Relaxed surfaces of FeNi3Ge3As (Pm)

Miller indices refer to the conventional cell with roughly a = 5.3 Å, b = 3.4 Å, c = 5.8 Å, beta = 89.8°. A slab's termination, or an adsorbate's site, needn't be the most stable one. Unless it was free, the lattice is the bulk crystal's, which may come from another functional.

A (001) slab (8 As, 8 Fe, 24 Ge and 24 Ni atoms), relaxed in r2SCAN with the first 24 atoms held:
64
Lattice="6.7979 0 0 0 10.7508 0 0 0 24.9425" pbc="T T F"
Fe 0 0.013 10.668
Fe 3.399 0.013 10.668
Fe 0 5.388 10.668
Fe 3.399 5.388 10.668
Ni 0 2.722 11.308
Ni 3.399 2.722 11.308
Ni 0 8.097 11.308
Ni 3.399 8.097 11.308
As 1.699 4.357 11.988
As 5.098 4.357 11.988
As 1.699 9.732 11.988
As 5.098 9.732 11.988
Ge 0 1.061 12.954
Ge 3.399 1.061 12.954
Ge 0 6.437 12.954
Ge 3.399 6.437 12.954
Ni 1.699 2.687 13.599
Ni 5.098 2.687 13.599
Ni 1.699 8.063 13.599
Ni 5.098 8.063 13.599
Ni 1.699 5.363 14.244
Ni 5.098 5.363 14.244
Ni 1.699 10.738 14.244
Ni 5.098 10.738 14.244
Ge 0 1.496 7.087
Ge 0 6.872 7.087
Ge 3.4 0.811 7.253
Ge 3.4 6.187 7.253
Ni 1.949 2.549 7.882
Ni 4.85 2.548 7.892
Ni 1.949 7.925 7.882
Ni 4.851 7.924 7.892
Ni 1.399 0.041 8.338
Ni 5.401 0.042 8.341
Ni 1.399 5.417 8.338
Ni 5.401 5.417 8.341
Ge 3.397 4.059 8.777
Ge 3.397 9.434 8.777
Ge 0.001 3.615 8.919
Ge 0.001 8.99 8.919
Ge 1.697 1.646 10.034
Ge 5.102 1.642 10.044
Ge 1.697 7.021 10.034
Ge 5.101 7.017 10.044
Ge 3.419 3.728 14.885
Ge 6.779 3.734 14.894
Ge 3.419 9.103 14.885
Ge 6.779 9.109 14.894
Ge 1.694 1.799 15.966
Ge 1.695 7.174 15.965
Ge 5.101 1.048 16.344
Ge 5.101 6.424 16.344
Fe 0.447 5.242 16.713
Fe 2.956 5.257 16.682
Fe 0.447 10.617 16.713
Fe 2.956 10.633 16.681
Ni 3.68 2.749 17.011
Ni 6.509 2.759 17.023
Ni 3.68 8.125 17.01
Ni 6.51 8.133 17.022
As 1.703 3.678 18.012
As 5.084 4.411 17.98
As 1.703 9.053 18.012
As 5.085 9.786 17.98

A (011) slab (8 As, 8 Fe, 24 Ge and 24 Ni atoms), relaxed in r2SCAN with the first 24 atoms held:
64
Lattice="8.6599 0 0 -1.9954 8.4358 0 0 0 24.9279" pbc="T T F"
Fe 8.101 0.434 10.828
Ni 3.774 0.453 10.823
Fe 2.773 4.652 10.828
Ni 7.106 4.671 10.823
Ni 1.529 2.183 11.148
Ni 5.886 2.226 11.145
Ni 0.558 6.444 11.145
Ni 4.861 6.401 11.148
Ge 5.954 0.04 11.959
Ge 3.677 2.602 11.972
Ge 0.626 4.258 11.959
Ge 7.009 6.82 11.972
As 0.311 1.062 12.96
Ge 6.695 3.673 12.956
As 3.643 5.28 12.96
Ge 1.368 7.891 12.956
Ni 2.44 1.507 13.766
Fe 6.767 1.488 13.771
Fe 1.439 5.706 13.771
Ni 5.772 5.725 13.766
Ni 0.195 3.237 14.091
Ni 4.552 3.28 14.088
Ni -0.776 7.498 14.088
Ni 3.527 7.455 14.091
As 6.256 3.175 7.028
As 0.929 7.393 7.028
Ge 0.676 1.719 7.107
Ge 4.009 5.937 7.107
Fe 4.066 3.686 7.886
Fe -1.261 7.904 7.886
Ni -0.355 3.643 8.009
Ni 2.977 7.861 8.009
Ni 2.803 1.086 8.249
Ni 6.135 5.304 8.249
Ni 7.237 1.253 8.254
Ni 1.909 5.471 8.254
Ge 4.996 1.6 8.894
Ge 1.896 3.232 8.931
Ge -0.332 5.818 8.894
Ge 5.228 7.45 8.931
As 1.649 0.029 10.052
Ge 8.009 2.618 10.057
As 4.981 4.247 10.052
Ge 2.681 6.836 10.057
Ge 4.626 1.094 14.842
Ge -0.702 5.312 14.842
Ge 2.33 3.623 14.876
Ge 5.662 7.841 14.876
Ge 2.098 0.476 16.002
As 7.708 2.049 16.042
Ge 5.43 4.694 16.002
As 2.38 6.267 16.042
Fe 5.436 2.425 16.745
Ni 1.193 2.569 16.698
Fe 0.108 6.643 16.745
Ni 4.525 6.787 16.698
Ni 4.343 0.025 16.882
Ni -0.984 4.243 16.882
Ni 3.307 4.156 16.889
Ni 6.64 8.374 16.889
Ge 6.476 0.45 17.85
Ge 1.148 4.668 17.85
Ge 3.295 1.996 17.863
Ge 6.628 6.214 17.863

A (101) slab (4 As, 4 Fe, 12 Ge and 12 Ni atoms, net moment 0.7 μB), relaxed in r2SCAN with the first 14 atoms held:
32
Lattice="3.399 0 0 0 7.965 0 0 0 29.137" pbc="T T F"
As 1.699 6.136 11.665
Ni 1.699 0.487 11.813
Fe 0 4.466 11.793
Ni 0 6.736 13.332
Ge 0 1.106 13.449
Ni 1.699 2.782 13.373
Ge 0 4.388 14.125
Ge 1.699 6.479 15.012
As 1.699 1.794 15.636
Fe 0 0.124 15.764
Ni 1.699 4.11 15.784
Ni 0 2.394 17.303
Ni 1.699 6.405 17.344
Ge 0 4.729 17.42
Ge 1.699 7.004 7.066
As 1.699 2.607 7.585
Fe 0 0.779 7.742
Ni 1.699 4.853 8.017
Ni 0 3.064 9.325
Ge 0 5.429 9.459
Ni 1.699 7.132 9.458
Ge 0 0.774 10.135
Ge 1.699 2.855 11.013
Ge 0 0.041 18.126
Ge 1.699 2.103 18.988
Fe 0 3.736 19.711
As 1.699 5.456 19.65
Ni 1.699 7.77 19.812
Ni 0 6.075 21.109
Ni 1.699 2.158 21.291
Ge 0 0.454 21.501
Ge 0 3.803 22.085

A (10-1) slab (4 As, 4 Fe, 12 Ge and 12 Ni atoms, net moment 1 μB), relaxed in r2SCAN with the first 14 atoms held:
32
Lattice="3.399 0 0 0 7.9745 0 0 0 29.1222" pbc="T T F"
Ge 1.699 5.8 11.679
Ni 1.699 3.471 11.816
Ni 0 7.497 11.783
Ni 1.699 1.189 13.355
Fe 0 5.196 13.35
Ge 0 2.867 13.483
Ge 0 7.59 14.12
As 1.699 5.474 15.003
Ge 1.699 2.172 15.646
Ni 0 3.868 15.75
Ni 1.699 7.817 15.783
Fe 0 1.568 17.316
Ni 1.699 5.536 17.322
Ge 0 7.213 17.449
As 1.699 4.805 7.127
Ge 1.699 1.486 7.658
Ni 0 3.246 7.845
Ni 1.699 7.076 7.978
Fe 0 0.847 9.317
Ni 1.699 4.787 9.46
Ge 0 6.468 9.462
Ge 0 3.205 10.145
As 1.699 1.11 11.023
Ge 0 3.961 18.114
As 1.699 1.858 18.959
Ge 1.699 6.517 19.621
Ni 0 0.227 19.69
Ni 1.699 4.165 19.811
Ni 1.699 1.861 21.215
Fe 0 5.932 21.292
Ge 0 3.528 21.565
Ge 0 0.352 22.072

A (11-1) slab (8 As, 8 Fe, 24 Ge and 24 Ni atoms), relaxed in r2SCAN with the first 28 atoms held:
64
Lattice="7.9745 0 0 0.7181 10.4469 0 0 0 24.1961" pbc="T T F"
As 6.847 1.479 10.455
As 3.219 6.702 10.455
Fe 7.125 3.84 10.67
Fe 3.497 9.063 10.67
Ge 1.48 3.739 10.757
Ge 5.826 8.962 10.757
Ge 2.174 0.99 10.874
Ge 6.521 6.214 10.874
Ni 4.504 0.887 10.963
Ni 0.876 6.11 10.963
Ge 4.731 3.255 11.171
Ge 1.102 8.479 11.171
Ni 3.157 4.941 11.964
Ni 7.503 10.165 11.964
Ni 0.478 2.018 12.232
Ni 4.824 7.241 12.232
As 6.847 3.691 13.036
As 3.219 8.914 13.036
Ge 5.108 0.727 13.338
Fe 2.778 0.828 13.251
Ge 1.48 5.95 13.338
Fe 7.125 6.051 13.251
Ni 4.504 3.098 13.544
Ge 2.174 3.202 13.455
Ni 0.876 8.322 13.544
Ge 6.521 8.426 13.455
Ge 0.384 0.243 13.752
Ge 4.731 5.467 13.752
As 3.242 4.599 7.725
As 7.589 9.823 7.725
Ni 4.969 3.089 7.753
Ni 1.34 8.312 7.753
Fe 7.118 1.818 8.145
Ge 6.808 4.327 8.065
Fe 3.49 7.041 8.145
Ge 3.18 9.551 8.065
Ge 1.569 1.53 8.153
Ge 5.915 6.753 8.153
Ni 1.059 3.882 8.443
Ni 5.405 9.106 8.443
Ge 4.668 0.994 8.533
Ge 1.04 6.218 8.533
Ni 3.17 2.773 9.424
Ni 7.516 7.997 9.424
Ni 4.824 5.032 9.603
Ni 1.196 10.255 9.603
Ni 6.784 1.94 14.544
Ni 3.156 7.164 14.544
Ni 0.51 4.172 14.805
Ni 4.856 9.396 14.805
As 2.464 0.621 15.67
As 6.81 5.845 15.67
Fe 2.642 3.018 15.809
Fe 6.988 8.242 15.809
Ni 4.466 5.049 15.964
Ni 0.837 10.273 15.964
Ge 5.793 0.2 16.088
Ge 4.942 2.645 16.1
Ge 2.165 5.423 16.088
Ge 1.314 7.868 16.1
Ge 0.372 2.199 16.434
Ge 4.718 7.422 16.434
Ni 6.769 3.826 16.61
Ni 3.141 9.049 16.61

A (210) slab (10 As, 10 Fe, 30 Ge and 30 Ni atoms), relaxed in r2SCAN with the first 32 atoms held:
80
Lattice="10.4715 0 0 3.8662 9.7394 0 0 0 24.1251" pbc="T T F"
Ni 10.935 1.719 10.499
Ni 3.68 4.683 10.489
Ni 7.633 6.589 10.499
Ni 10.849 9.552 10.489
Ge 8.557 1.663 10.71
Ge 2.788 2.477 10.73
Ge 5.254 6.532 10.71
Ge 9.957 7.347 10.73
Ge 5.482 3.163 11.297
As 10.184 3.936 11.286
Ge 12.651 8.032 11.297
As 6.881 8.805 11.286
Ni 4.574 0.948 11.514
Fe 7.81 3.92 11.53
Ni 11.743 5.818 11.514
Fe 4.507 8.789 11.53
Ni 8.729 0.222 12.608
Ni 1.473 3.186 12.597
Ni 5.426 5.092 12.608
Ni 8.642 8.056 12.597
Ge 6.35 0.166 12.818
Ge 0.582 0.981 12.839
Ge 3.048 5.036 12.818
Ge 7.751 5.85 12.839
Ge 3.276 1.666 13.405
As 7.977 2.439 13.395
Ge 10.445 6.536 13.405
As 4.675 7.309 13.395
Fe 5.603 2.423 13.638
Ni 9.536 4.321 13.622
Fe 12.772 7.293 13.638
Ni 6.234 9.191 13.622
Ge 2.724 1.174 7.026
Ge 9.893 6.044 7.026
As 7.399 2.327 7.099
As 4.097 7.197 7.099
Fe 4.987 2.038 7.41
Fe 12.156 6.907 7.41
Ni 8.998 3.923 7.562
Ni 5.695 8.792 7.562
Ni 9.101 1.466 8.439
Ge 10.938 3.013 8.376
Ge 4.951 4.169 8.409
Ni 5.799 6.336 8.439
Ge 7.635 7.883 8.376
Ge 12.12 9.039 8.409
Ni 2.799 3.097 8.457
Ni 9.967 7.967 8.457
As 5.282 0.419 9.074
Ge 7.506 4.714 9.102
As 12.451 5.289 9.074
Ge 4.204 9.583 9.102
Fe 2.872 0.494 9.398
Fe 10.041 5.364 9.398
Ni 6.737 2.477 9.452
Ni 3.435 7.346 9.452
Ni 9.768 1.69 14.612
Ni 3.255 3.639 14.632
Ni 6.465 6.56 14.612
Ni 10.424 8.509 14.632
Ge 11.328 3.641 14.994
Ge 8.026 8.511 14.994
Ge 5.699 4.31 15.108
Ge 12.868 9.18 15.108
Ni 7.446 2.65 15.648
Ni 4.143 7.52 15.648
Fe 3.326 1.039 15.742
As 5.676 1.061 15.714
As 2.373 5.931 15.714
Fe 10.495 5.909 15.742
Ge 8.306 4.805 15.773
Ge 5.004 9.674 15.773
Ni 7.533 0.257 16.627
Ni 1.092 2.066 16.584
Ni 4.231 5.127 16.627
Ni 8.261 6.935 16.584
Ge 9.268 1.77 16.995
Ge 3.216 3.065 17.032
Ge 5.965 6.64 16.995
Ge 10.385 7.935 17.032

A (111) slab (8 As, 8 Fe, 24 Ge and 24 Ni atoms), relaxed in r2SCAN with the first 28 atoms held:
64
Lattice="7.965 0 0 -0.719 10.454 0 0 0 24.2052" pbc="T T F"
Ge 2.856 0.75 10.454
Ge 6.479 5.977 10.454
Ni 6.736 3.595 10.653
Ge 1.106 3.685 10.729
Ni 2.394 8.822 10.653
Ge 4.729 8.912 10.729
As 6.136 1.224 10.86
As 1.794 6.451 10.86
Ni 0.487 1.337 10.956
Ni 4.11 6.564 10.956
Ge 4.388 4.198 11.169
Ge 0.046 9.425 11.169
Ni 2.782 2.522 11.971
Ni 6.405 7.749 11.971
Fe 4.466 0.216 12.234
Fe 0.124 5.443 12.234
Ge 6.479 3.767 13.036
Ge 2.137 8.994 13.036
Ni 6.736 1.385 13.235
Ni 2.394 6.612 13.235
Ge 1.106 1.474 13.311
Ge 4.729 6.701 13.311
As 1.794 4.241 13.442
As 5.417 9.468 13.442
Ni 4.11 4.353 13.538
Ni -0.232 9.58 13.538
Ge 4.388 1.988 13.751
Ge 0.046 7.215 13.751
Ge 2.722 2.631 7.66
Fe 4.428 4.225 7.681
Ge 6.345 7.858 7.66
Fe 0.087 9.452 7.681
As 6.432 3.175 8.016
As 2.09 8.402 8.016
Ge 5.48 0.606 8.117
Ge 1.138 5.833 8.117
Ni 3.17 0.324 8.233
Ni 6.793 5.551 8.233
Ni 0.634 3.517 8.44
Ni 4.257 8.744 8.44
Ge 0.817 1.175 8.573
Ge 4.44 6.402 8.573
Ni 2.791 4.689 9.381
Ni 6.414 9.916 9.381
Fe 4.533 2.473 9.481
Fe 0.191 7.7 9.481
Ni 2.761 0.314 14.588
Ni 6.384 5.541 14.588
Fe 0.106 3.251 14.846
Fe 3.729 8.478 14.846
Ge 6.467 1.477 15.694
Ni 2.29 4.363 15.723
Ge 2.125 6.704 15.694
Ni 5.913 9.59 15.723
Ni 4.085 2.311 15.984
Ge 4.524 4.715 16.018
Ni -0.257 7.538 15.984
Ge 0.182 9.942 16.018
As 1.786 2.024 16.157
As 5.409 7.251 16.157
Ni 6.387 3.585 16.511
Ge 0.085 5.208 16.46
Ni 2.045 8.812 16.511
Ge 3.708 10.435 16.46
